Relaxed structures from a DFT study of the perfect screw dislocation in C (Fd-3m)

They can include metastable forms and reference structures, such as a clean host or a free molecule. Learned potentials proposed many of the starting structures, and made any amorphous part.

A clean dipole's atoms and cell (C576), relaxed in r2SCAN:
576
Lattice="13.3745 -12.3791 1.4348 13.0299 12.3791 -1.2162 0 0 10.0687" pbc="T T T"
C 18.975 6.446 -0.471
C 8.713 5.89 -0.418
C 17.508 5.951 -0.354
C 17.51 4.417 -0.32
C 10.182 6.408 -0.306
C 10.18 7.953 -0.291
C 16.026 8.53 -0.262
C 11.688 3.846 -0.154
C 16.052 3.896 -0.207
C 13.134 4.384 -0.165
C 13.119 5.927 -0.215
C 14.576 6.457 -0.233
C 14.566 8.001 -0.226
C 11.637 8.482 -0.223
C 11.623 10.029 -0.16
C 16.064 2.354 -0.11
C 13.068 10.562 -0.119
C 3.645 0.3 0.03
C 14.623 1.818 -0.025
C 11.751 2.299 -0.012
C 13.031 12.113 -0.011
C 14.647 0.269 0.108
C 3.594 1.838 0.15
C 10.353 1.763 0.052
C 13.214 -0.269 0.163
C 10.36 0.196 0.185
C 25.667 0.244 0.199
C 8.962 -0.38 0.292
C 18.887 0.342 0.258
C 5.056 2.348 0.262
C 16.171 -2.307 0.387
C 8.912 -1.895 0.41
C 17.617 -1.771 0.439
C 21.246 1.745 0.446
C 22.693 2.285 0.412
C 5.026 3.896 0.366
C 7.441 -2.43 0.528
C 6.487 4.38 0.505
C 7.428 -3.929 0.588
C 6.498 5.933 0.566
C 5.948 -4.394 0.743
C 19.138 -4.373 0.719
C 19.718 4.386 0.734
C 19.72 5.924 0.732
C 7.973 6.416 0.768
C 20.612 -3.891 0.932
C 18.24 3.918 0.906
C 16.773 6.467 0.944
C 9.447 8.465 0.941
C 2.976 -2.299 1.021
C 20.62 -2.342 1.009
C 4.431 -1.758 0.989
C 18.233 2.418 0.984
C 9.481 3.819 0.998
C 10.935 4.358 1.047
C 10.922 5.901 0.994
C 15.311 5.947 1.014
C 12.381 6.432 1.03
C 12.371 7.976 1.038
C 16.768 8.013 0.95
C 8.203 1.692 1.112
C 13.869 3.874 1.114
C 15.321 4.405 1.059
C 13.826 8.507 1.052
C 13.805 10.051 1.114
C 22.076 -1.853 1.188
C 6.802 -0.347 1.24
C 1.432 0.267 1.246
C 16.784 1.852 1.153
C 9.575 2.273 1.236
C 13.896 2.327 1.223
C 4.362 -0.199 1.299
C 16.755 0.291 1.331
C 12.461 1.789 1.282
C 22.032 -0.315 1.352
C 15.358 -0.241 1.407
C 12.491 0.239 1.407
C 23.483 0.224 1.432
C 2.833 2.354 1.411
C 12.595 -10.584 1.529
C 11.057 -0.301 1.47
C 8.189 0.193 1.461
C 14.035 -10.051 1.557
C 14.019 -8.503 1.632
C 13.993 -3.872 1.65
C 13.978 -2.328 1.579
C 11.07 -1.846 1.58
C 15.419 -1.791 1.574
C 23.441 1.772 1.603
C 5.74 1.904 1.611
C 9.641 -8.544 1.711
C 11.098 -8.019 1.671
C 15.468 -7.969 1.676
C 11.089 -6.475 1.698
C 15.466 -6.426 1.71
C 12.546 -5.946 1.674
C 12.54 -4.404 1.656
C 9.621 -3.915 1.723
C 9.62 -2.38 1.664
C 8.158 -5.962 1.833
C 16.924 -5.896 1.783
C 8.158 -4.428 1.815
C 16.926 -4.357 1.776
C 6.698 -1.832 1.775
C 5.716 0.413 1.832
C 18.395 -3.844 1.894
C 18.413 -2.306 1.873
C 20.468 2.309 1.876
C 7.215 3.922 1.853
C 20.47 3.851 1.912
C 7.141 2.433 1.966
C 18.976 6.45 2.047
C 5.206 -3.856 2.069
C 5.213 -2.304 2.092
C 18.922 0.392 2.069
C 8.709 4.356 2.124
C 8.72 5.898 2.104
C 21.358 -4.431 2.234
C 18.984 1.875 2.161
C 17.512 4.415 2.206
C 17.509 5.953 2.171
C 10.184 6.413 2.212
C 10.18 7.956 2.227
C 2.219 -1.793 2.336
C 19.898 -1.835 2.251
C 16.054 3.896 2.315
C 13.116 5.925 2.302
C 14.575 6.456 2.283
C 14.565 7.999 2.29
C 11.636 8.484 2.294
C 16.024 8.526 2.254
C 16.066 2.353 2.411
C 11.677 3.843 2.363
C 13.13 4.381 2.352
C 11.621 10.03 2.358
C 13.067 10.563 2.4
C 22.817 -2.372 2.452
C 24.263 -1.84 2.541
C 2.147 -0.243 2.479
C 3.546 0.29 2.543
C 14.628 1.819 2.497
C 11.709 2.298 2.51
C 13.027 12.112 2.514
C 17.563 -0.201 2.592
C 14.647 0.268 2.635
C 10.252 1.752 2.574
C 13.22 -0.27 2.688
C 24.235 -0.29 2.66
C 10.299 0.215 2.703
C 21.355 0.214 2.696
C 25.671 0.244 2.709
C 3.534 1.858 2.664
C 14.772 -10.56 2.788
C 11.857 -10.074 2.823
C 11.802 -2.355 2.845
C 13.246 -1.819 2.806
C 19.986 -0.355 2.781
C 8.839 -0.295 2.809
C 4.935 2.432 2.779
C 11.835 -8.527 2.899
C 16.2 -8.479 2.934
C 13.287 -7.996 2.902
C 13.279 -6.452 2.931
C 14.73 -4.377 2.936
C 11.809 -3.898 2.91
C 16.173 -2.298 2.901
C 8.873 -1.845 2.924
C 17.621 -1.754 2.944
C 22.695 2.294 2.934
C 4.988 3.947 2.884
C 8.902 -8.024 3.026
C 17.652 -7.949 3.028
C 8.896 -6.483 3.047
C 10.357 -5.966 2.979
C 14.734 -5.92 2.952
C 10.354 -4.428 2.961
C 16.187 -3.845 2.979
C 7.416 -2.334 3.041
C 21.25 1.761 2.976
C 6.463 4.477 3.026
C 17.658 -6.414 3.072
C 7.414 -3.892 3.101
C 6.484 5.973 3.089
C 19.125 -5.912 3.203
C 19.139 -4.382 3.227
C 19.719 5.92 3.248
C 5.947 -4.384 3.261
C 19.719 4.377 3.251
C 7.972 6.427 3.293
C 20.626 -3.926 3.442
C 18.254 3.884 3.429
C 20.642 -2.429 3.519
C 2.976 -2.308 3.534
C 4.429 -1.772 3.493
C 18.255 2.331 3.508
C 9.479 3.805 3.528
C 10.921 5.898 3.512
C 15.31 5.948 3.531
C 12.381 6.431 3.547
C 16.77 6.47 3.461
C 16.764 8.012 3.468
C 9.447 8.468 3.463
C 5.697 0.361 3.617
C 13.868 3.874 3.63
C 10.934 4.35 3.568
C 15.319 4.406 3.575
C 12.371 7.976 3.555
C 13.828 8.508 3.569
C 13.809 10.054 3.631
C 22.096 -1.867 3.706
C 4.325 -0.222 3.73
C 16.804 1.837 3.671
C 13.895 2.328 3.732
C 1.433 0.268 3.773
C 16.846 0.3 3.843
C 12.462 1.79 3.788
C 9.539 2.25 3.839
C 7.098 2.396 3.751
C 22.121 -0.306 3.875
C 15.396 -0.242 3.919
C 12.486 0.238 3.911
C 2.835 2.355 3.943
C 12.599 -10.585 4.044
C 11.056 -0.3 3.973
C 23.521 0.222 3.956
C 5.706 1.86 3.957
C 14.042 -10.051 4.074
C 14.022 -8.505 4.149
C 13.981 -2.326 4.096
C 11.069 -1.847 4.087
C 15.428 -1.788 4.091
C 23.45 1.774 4.119
C 9.643 -8.54 4.23
C 11.099 -8.016 4.19
C 15.472 -7.973 4.193
C 11.09 -6.474 4.216
C 15.467 -6.43 4.227
C 12.547 -5.945 4.192
C 12.541 -4.403 4.174
C 9.62 -3.915 4.228
C 13.995 -3.87 4.167
C 9.62 -2.379 4.167
C 8.16 0.146 4.15
C 8.157 -5.963 4.342
C 16.925 -5.905 4.299
C 8.157 -4.426 4.322
C 16.925 -4.364 4.292
C 7.205 3.879 4.284
C 18.388 -3.855 4.406
C 18.399 -2.318 4.378
C 6.69 -1.874 4.377
C 8.182 1.638 4.364
C 20.454 2.3 4.406
C 20.462 3.848 4.433
C 6.759 -0.383 4.489
C 5.198 -3.858 4.59
C 5.201 -2.311 4.622
C 19.952 -0.406 4.596
C 8.697 4.347 4.628
C 8.713 5.89 4.616
C 18.975 6.446 4.563
C 19.887 -1.887 4.685
C 17.51 4.417 4.714
C 17.508 5.951 4.681
C 10.182 6.408 4.728
C 10.18 7.953 4.743
C 21.359 -4.421 4.76
C 18.975 1.826 4.76
C 16.052 3.896 4.827
C 13.119 5.927 4.819
C 14.576 6.457 4.801
C 14.566 8.001 4.808
C 11.637 8.482 4.811
C 16.026 8.53 4.773
C 2.23 -1.79 4.853
C 16.064 2.354 4.924
C 11.688 3.846 4.88
C 13.134 4.384 4.87
C 11.623 10.029 4.874
C 13.068 10.562 4.915
C 22.818 -2.369 4.974
C 2.188 -0.243 5.002
C 14.623 1.818 5.01
C 11.751 2.299 5.023
C 13.031 12.113 5.023
C 24.263 -1.839 5.063
C 21.31 0.187 5.13
C 3.645 0.3 5.064
C 14.647 0.269 5.142
C 10.353 1.763 5.087
C 13.214 -0.269 5.198
C 24.237 -0.289 5.186
C 17.521 -0.228 5.192
C 10.36 0.196 5.219
C 25.667 0.244 5.233
C 3.594 1.838 5.184
C 14.771 -10.56 5.319
C 11.86 -10.072 5.339
C 13.243 -1.817 5.321
C 8.962 -0.38 5.327
C 18.887 0.342 5.292
C 5.056 2.348 5.297
C 11.837 -8.527 5.416
C 13.288 -7.996 5.419
C 13.279 -6.452 5.448
C 11.807 -3.895 5.427
C 11.798 -2.352 5.362
C 16.171 -2.307 5.422
C 8.912 -1.895 5.445
C 22.693 2.285 5.446
C 5.026 3.896 5.4
C 16.2 -8.478 5.462
C 8.898 -8.025 5.545
C 10.355 -5.963 5.496
C 14.734 -5.921 5.469
C 10.351 -4.421 5.478
C 14.729 -4.379 5.453
C 16.185 -3.849 5.497
C 17.617 -1.771 5.473
C 21.246 1.745 5.481
C 6.487 4.38 5.539
C 17.653 -7.946 5.56
C 8.893 -6.479 5.564
C 17.658 -6.412 5.602
C 7.428 -3.929 5.623
C 7.441 -2.43 5.562
C 6.498 5.933 5.6
C 19.126 -5.904 5.732
C 5.948 -4.394 5.777
C 19.138 -4.373 5.753
C 19.718 4.386 5.768
C 19.72 5.924 5.767
C 7.973 6.416 5.802
C 18.24 3.918 5.94
C 20.612 -3.891 5.967
C 20.62 -2.342 6.044
C 4.431 -1.758 6.023
C 18.233 2.418 6.019
C 9.481 3.819 6.032
C 10.922 5.901 6.028
C 15.311 5.947 6.049
C 16.773 6.467 5.978
C 16.768 8.013 5.984
C 9.447 8.465 5.975
C 2.976 -2.299 6.055
C 8.202 1.692 6.146
C 13.869 3.874 6.149
C 10.935 4.358 6.081
C 15.321 4.405 6.093
C 12.381 6.432 6.064
C 12.371 7.976 6.072
C 13.826 8.507 6.086
C 13.805 10.051 6.148
C 22.076 -1.853 6.223
C 16.783 1.852 6.188
C 6.802 -0.347 6.274
C 4.362 -0.199 6.333
C 1.432 0.267 6.28
C 12.461 1.789 6.316
C 9.575 2.273 6.27
C 13.896 2.327 6.258
C 22.032 -0.315 6.386
C 15.358 -0.241 6.441
C 12.491 0.239 6.441
C 16.755 0.291 6.365
C 2.833 2.354 6.446
C 11.057 -0.301 6.505
C 8.189 0.193 6.496
C 23.483 0.224 6.467
C 12.595 -10.584 6.563
C 14.035 -10.051 6.592
C 13.978 -2.328 6.613
C 11.07 -1.846 6.615
C 15.419 -1.791 6.608
C 23.441 1.772 6.637
C 5.74 1.904 6.646
C 9.641 -8.544 6.746
C 14.019 -8.503 6.666
C 11.098 -8.019 6.705
C 15.468 -7.969 6.711
C 11.089 -6.475 6.732
C 15.466 -6.426 6.745
C 12.546 -5.946 6.709
C 12.54 -4.404 6.691
C 13.993 -3.872 6.684
C 9.62 -2.38 6.698
C 16.924 -5.896 6.818
C 8.158 -4.428 6.85
C 16.926 -4.357 6.811
C 9.621 -3.915 6.758
C 6.698 -1.832 6.809
C 8.158 -5.962 6.868
C 18.395 -3.844 6.929
C 18.413 -2.306 6.908
C 5.716 0.413 6.866
C 20.468 2.309 6.911
C 7.215 3.922 6.887
C 20.47 3.851 6.946
C 7.141 2.433 7
C 5.206 -3.856 7.104
C 5.213 -2.304 7.126
C 18.922 0.392 7.103
C 8.72 5.898 7.138
C 18.976 6.45 7.082
C 18.984 1.876 7.195
C 8.709 4.356 7.158
C 17.512 4.415 7.24
C 17.509 5.953 7.205
C 10.184 6.413 7.246
C 21.358 -4.431 7.269
C 19.898 -1.836 7.286
C 16.054 3.896 7.349
C 13.116 5.925 7.336
C 14.575 6.456 7.318
C 10.181 7.956 7.261
C 14.565 7.999 7.325
C 11.636 8.484 7.328
C 16.024 8.526 7.288
C 2.219 -1.793 7.37
C 16.066 2.353 7.446
C 11.677 3.843 7.397
C 13.13 4.381 7.386
C 11.621 10.03 7.392
C 13.067 10.563 7.434
C 22.817 -2.372 7.486
C 2.147 -0.243 7.514
C 14.628 1.819 7.531
C 11.709 2.298 7.545
C 13.027 12.112 7.548
C 24.263 -1.84 7.575
C 17.563 -0.201 7.626
C 3.546 0.29 7.578
C 10.252 1.752 7.608
C 13.22 -0.27 7.722
C 24.235 -0.29 7.694
C 10.299 0.215 7.738
C 21.355 0.214 7.73
C 25.671 0.244 7.743
C 14.647 0.268 7.669
C 3.534 1.858 7.698
C 14.772 -10.56 7.823
C 13.246 -1.819 7.84
C 19.986 -0.355 7.815
C 8.839 -0.295 7.843
C 4.935 2.432 7.814
C 11.857 -10.074 7.857
C 11.835 -8.527 7.934
C 13.287 -7.996 7.937
C 11.809 -3.898 7.944
C 11.802 -2.355 7.879
C 16.173 -2.298 7.935
C 4.988 3.947 7.919
C 16.2 -8.479 7.968
C 13.279 -6.452 7.965
C 10.357 -5.966 8.013
C 14.734 -5.92 7.987
C 10.354 -4.428 7.995
C 14.73 -4.377 7.971
C 16.187 -3.845 8.014
C 8.873 -1.845 7.959
C 17.621 -1.754 7.978
C 21.25 1.761 8.011
C 22.695 2.294 7.968
C 8.902 -8.024 8.061
C 17.652 -7.949 8.063
C 8.896 -6.483 8.081
C 17.658 -6.414 8.106
C 7.414 -3.892 8.135
C 7.416 -2.334 8.075
C 6.463 4.477 8.061
C 6.484 5.973 8.123
C 19.125 -5.912 8.238
C 5.947 -4.384 8.295
C 19.139 -4.382 8.261
C 19.719 4.377 8.285
C 19.719 5.921 8.282
C 7.972 6.427 8.327
C 20.626 -3.926 8.476
C 4.429 -1.772 8.527
C 18.255 2.331 8.543
C 18.254 3.884 8.463
C 10.921 5.898 8.546
C 16.77 6.47 8.495
C 16.764 8.012 8.502
C 9.447 8.468 8.497
C 20.642 -2.429 8.553
C 2.976 -2.307 8.568
C 9.479 3.805 8.563
C 10.934 4.35 8.602
C 15.319 4.406 8.61
C 15.31 5.948 8.565
C 12.381 6.431 8.582
C 12.371 7.976 8.589
C 13.828 8.508 8.603
C 22.096 -1.867 8.74
C 5.697 0.361 8.651
C 16.804 1.837 8.706
C 13.868 3.874 8.664
C 13.809 10.054 8.665
C 4.325 -0.222 8.765
C 1.433 0.268 8.808
C 12.462 1.79 8.822
C 13.895 2.328 8.766
C 7.098 2.396 8.786
C 22.121 -0.306 8.909
C 12.486 0.238 8.946
C 16.846 0.3 8.877
C 9.539 2.25 8.873
C 11.056 -0.3 9.008
C 15.396 -0.242 8.953
C 23.521 0.222 8.99
C 5.706 1.861 8.992
C 2.834 2.355 8.977
C 12.599 -10.585 9.079
C 14.042 -10.051 9.108
C 13.981 -2.326 9.131
C 11.069 -1.847 9.121
C 15.428 -1.788 9.126
C 14.022 -8.505 9.183
C 11.099 -8.016 9.224
C 15.472 -7.973 9.227
C 12.547 -5.945 9.227
C 12.541 -4.403 9.208
C 13.995 -3.87 9.202
C 9.62 -2.379 9.202
C 8.16 0.146 9.185
C 23.45 1.774 9.154
C 9.643 -8.54 9.264
C 11.09 -6.474 9.25
C 15.467 -6.43 9.262
C 16.925 -5.905 9.334
C 16.925 -4.364 9.327
C 9.621 -3.915 9.262
C 7.205 3.879 9.318
C 8.157 -5.963 9.377
C 8.157 -4.426 9.357
C 18.388 -3.855 9.441
C 18.399 -2.318 9.412
C 6.691 -1.874 9.412
C 8.182 1.638 9.399
C 20.454 2.3 9.44
C 6.759 -0.383 9.524
C 20.462 3.848 9.468
C 5.198 -3.858 9.625
C 19.952 -0.405 9.63
C 5.201 -2.311 9.657
C 19.887 -1.887 9.72
C 8.697 4.347 9.662
C 21.359 -4.421 9.795
C 18.975 1.826 9.795
C 2.23 -1.79 9.887
C 22.818 -2.369 10.008
C 2.188 -0.243 10.036
C 24.263 -1.839 10.097
C 24.237 -0.289 10.22
C 17.521 -0.228 10.226
C 21.31 0.187 10.165
C 14.771 -10.56 10.353
C 11.86 -10.072 10.374
C 11.798 -2.352 10.396
C 13.243 -1.817 10.356
C 11.837 -8.527 10.45
C 16.2 -8.478 10.497
C 13.288 -7.996 10.453
C 13.279 -6.452 10.482
C 10.355 -5.963 10.53
C 14.734 -5.921 10.503
C 10.351 -4.421 10.512
C 14.729 -4.379 10.488
C 11.807 -3.895 10.461
C 16.185 -3.849 10.531
C 8.898 -8.025 10.579
C 17.653 -7.946 10.594
C 8.893 -6.479 10.598
C 17.658 -6.412 10.637
C 19.126 -5.904 10.766
